Relaxed structures: P21/m HfTe3(001) on R-3 CaPdF6(01-12)

4 cells of HfTe3(001) on 3 of CaPdF6(01-12), with [100] along [01-1-1]; the film is strained by −3.3% and −3.5% in the plane and +2.5% along its normal. The learned potential PET-MAD placed the film on the substrate, for up to three pairs of terminations. DFT then relaxed up to 6 Å on each side of the interface, with the rest of the substrate held and the rest of the film rigid, and the same atoms of each slab alone.

The interface (15 Ca, 90 F, 16 Hf, 15 Pd and 48 Te atoms), relaxed in r2SCAN+rVV10:
184
Lattice="0 5.7043 0 -15.1742 0 0 0 0 51.2" pbc="T T F"
F -11.739 5.679 6.675
F -6.681 5.679 6.675
F -1.623 5.679 6.675
F -14.136 0.579 7.692
F -9.078 0.579 7.692
F -4.02 0.579 7.692
F -13.316 3.657 7.667
F -8.258 3.657 7.667
F -3.2 3.657 7.667
Pd -12.595 5.327 8.308
Pd -7.537 5.327 8.308
Pd -2.479 5.327 8.308
Ca -15.08 2.443 8.435
Ca -10.022 2.443 8.435
Ca -4.964 2.443 8.435
F -11.06 4.363 8.919
F -6.002 4.363 8.919
F -0.944 4.363 8.919
F -11.893 1.287 8.951
F -6.835 1.287 8.951
F -1.777 1.287 8.951
F -13.442 4.961 10.023
F -8.384 4.961 10.023
F -3.326 4.961 10.023
F -14.287 2.137 10.465
F -9.229 2.137 10.465
F -4.171 2.137 10.465
F -10.807 0.155 11.51
F -5.749 0.155 11.51
F -0.691 0.155 11.51
F -11.645 2.762 11.46
F -6.587 2.762 11.46
F -1.529 2.762 11.46
Pd -10.116 1.829 12.133
Pd -5.058 1.829 12.133
Pd 0 1.829 12.133
Ca -12.645 4.681 12.133
Ca -7.587 4.681 12.133
Ca -2.529 4.681 12.133
F -14.486 3.507 12.745
F -9.428 3.507 12.745
F -4.369 3.507 12.745
F -13.63 0.909 12.793
F -8.572 0.909 12.793
F -3.514 0.909 12.793
F -10.971 1.52 13.817
F -5.913 1.52 13.817
F -0.855 1.52 13.817
F -11.79 4.38 14.211
F -6.732 4.38 14.211
F -1.674 4.38 14.211
F -14.189 4.991 15.236
F -9.131 4.991 15.236
F -4.073 4.991 15.236
F -13.334 2.394 15.283
F -8.276 2.394 15.283
F -3.218 2.394 15.283
Ca -10.116 1.219 15.896
Ca -5.058 1.219 15.896
Ca 0 1.219 15.896
Pd -12.645 4.071 15.896
Pd -7.587 4.071 15.896
Pd -2.529 4.071 15.896
F -11.957 0.045 16.508
F -6.899 0.045 16.508
F -1.84 0.045 16.508
F -11.101 3.152 16.555
F -6.043 3.152 16.555
F -0.985 3.152 16.555
F -13.5 3.762 17.58
F -8.442 3.762 17.58
F -3.384 3.762 17.58
F -14.319 0.919 17.974
F -9.261 0.919 17.974
F -4.203 0.919 17.974
F -11.66 1.529 18.999
F -6.602 1.529 18.999
F -1.544 1.529 18.999
F -10.805 4.636 19.046
F -5.747 4.636 19.046
F -0.689 4.636 19.046
Pd -15.167 0.59 19.668
Pd -10.113 0.606 19.664
Pd -5.06 0.603 19.653
Ca -12.606 3.457 19.676
Ca -7.55 3.452 19.697
Ca -2.484 3.451 19.706
F -14.369 2.215 20.33
F -4.305 2.248 20.309
F -9.353 2.253 20.345
F -3.599 5.307 20.51
F -13.727 5.257 20.583
F -8.667 5.263 20.588
F -6.024 0.308 21.28
F -0.946 0.272 21.301
F -11.086 0.367 21.288
F -6.46 3.143 21.747
F -1.261 3.069 21.672
F -11.599 3.398 21.758
F -3.527 3.7 22.795
Ca -9.635 5.545 22.846
F -2.776 1.09 22.927
Ca -14.706 5.627 22.939
Ca -4.625 5.59 22.903
F -12.896 1.206 22.958
F -7.769 1.059 23.087
F -8.555 3.699 23.228
Pd -1.984 2.76 23.441
F -13.608 3.792 23.521
Pd -6.952 2.733 23.584
Pd -11.976 2.776 23.575
F -10.361 1.763 23.706
F -5.344 1.748 23.943
F -0.443 1.736 24.023
F -1.18 4.433 24.001
F -6.104 4.389 24.132
F -11.077 4.366 24.214
F -2.8 2.568 25.14
F -12.328 2.138 25.33
F -7.502 2.413 25.369
Te -13.217 4.106 27.24
Te -1.828 0.734 27.254
Te -9.48 0.847 27.272
Te -5.641 0.787 27.271
Te -5.571 3.743 27.548
Te -9.409 3.782 27.507
Te -13.257 1.113 27.697
Te -1.778 3.707 27.665
Hf -7.522 5.213 29.137
Hf -3.711 5.2 29.175
Hf -15.116 5.253 29.223
Hf -11.314 5.268 29.165
Te -7.519 2.367 30.349
Te -15.109 2.396 30.39
Te -11.302 2.406 30.366
Te -3.729 2.356 30.367
Te -13.198 5.242 31.432
Te -9.409 5.239 31.403
Te -5.632 5.228 31.404
Te -1.842 5.234 31.442
Hf -13.209 2.382 32.603
Hf -9.415 2.382 32.603
Hf -5.622 2.382 32.603
Hf -1.828 2.382 32.603
Te -15.106 0.975 34.304
Te -11.313 0.975 34.304
Te -7.519 0.975 34.304
Te -3.726 0.975 34.304
Te -15.107 3.771 34.344
Te -11.313 3.771 34.344
Te -7.52 3.771 34.344
Te -3.726 3.771 34.344
Te -13.211 2.308 37.799
Te -9.418 2.308 37.799
Te -5.624 2.308 37.799
Te -1.83 2.308 37.799
Te -13.208 5.216 37.759
Te -9.415 5.216 37.759
Te -5.621 5.216 37.759
Te -1.827 5.216 37.759
Hf -15.106 0.9 39.499
Hf -11.313 0.9 39.499
Hf -7.519 0.9 39.499
Hf -3.725 0.9 39.499
Te -15.106 3.754 40.692
Te -11.312 3.754 40.692
Te -7.519 3.754 40.692
Te -3.725 3.754 40.692
Te -13.209 0.897 41.725
Te -9.416 0.897 41.725
Te -5.622 0.897 41.725
Te -1.829 0.897 41.725
Hf -13.207 3.75 42.918
Hf -9.414 3.75 42.918
Hf -5.62 3.75 42.918
Hf -1.827 3.75 42.918
Te -15.107 2.335 44.613
Te -11.313 2.335 44.613
Te -7.519 2.335 44.613
Te -3.726 2.335 44.613
Te -15.103 5.157 44.64
Te -11.309 5.157 44.64
Te -7.515 5.157 44.64
Te -3.722 5.157 44.64

The strained slab of P21/m HfTe3(001) alone (16 Hf and 48 Te atoms), relaxed in r2SCAN+rVV10:
64
Lattice="0 5.7043 0 -15.1742 0 0 0 0 30.24" pbc="T T F"
Te -13.22 0.933 6.538
Te -9.427 0.933 6.538
Te -5.633 0.933 6.538
Te -1.839 0.933 6.538
Te -13.215 3.84 6.515
Te -9.421 3.84 6.515
Te -5.628 3.84 6.515
Te -1.834 3.84 6.515
Hf -15.114 5.234 8.285
Hf -11.321 5.234 8.285
Hf -7.527 5.234 8.285
Hf -3.734 5.234 8.285
Te -15.114 2.382 9.452
Te -11.32 2.382 9.452
Te -7.527 2.382 9.451
Te -3.733 2.382 9.451
Te -13.218 5.233 10.491
Te -9.424 5.233 10.491
Te -5.631 5.233 10.491
Te -1.837 5.233 10.491
Hf -13.217 2.381 11.671
Hf -9.424 2.381 11.671
Hf -5.63 2.381 11.671
Hf -1.837 2.381 11.671
Te -15.115 0.973 13.372
Te -11.321 0.973 13.372
Te -7.528 0.973 13.372
Te -3.734 0.973 13.372
Te -15.115 3.77 13.412
Te -11.322 3.77 13.412
Te -7.528 3.77 13.412
Te -3.734 3.77 13.412
Te -13.216 5.215 16.827
Te -9.423 5.215 16.827
Te -5.629 5.215 16.827
Te -1.836 5.215 16.827
Te -13.22 2.307 16.867
Te -9.426 2.307 16.867
Te -5.632 2.307 16.867
Te -1.839 2.307 16.867
Hf -15.114 0.899 18.567
Hf -11.321 0.899 18.567
Hf -7.527 0.899 18.567
Hf -3.734 0.899 18.567
Te -15.114 3.753 19.761
Te -11.321 3.753 19.761
Te -7.527 3.753 19.761
Te -3.734 3.753 19.761
Te -13.218 0.896 20.793
Te -9.424 0.896 20.793
Te -5.631 0.896 20.793
Te -1.837 0.896 20.793
Hf -13.216 3.749 21.986
Hf -9.422 3.749 21.986
Hf -5.629 3.749 21.986
Hf -1.835 3.749 21.986
Te -15.115 2.333 23.681
Te -11.322 2.333 23.681
Te -7.528 2.333 23.681
Te -3.734 2.333 23.681
Te -15.111 5.155 23.709
Te -11.318 5.155 23.709
Te -7.524 5.155 23.709
Te -3.73 5.155 23.709
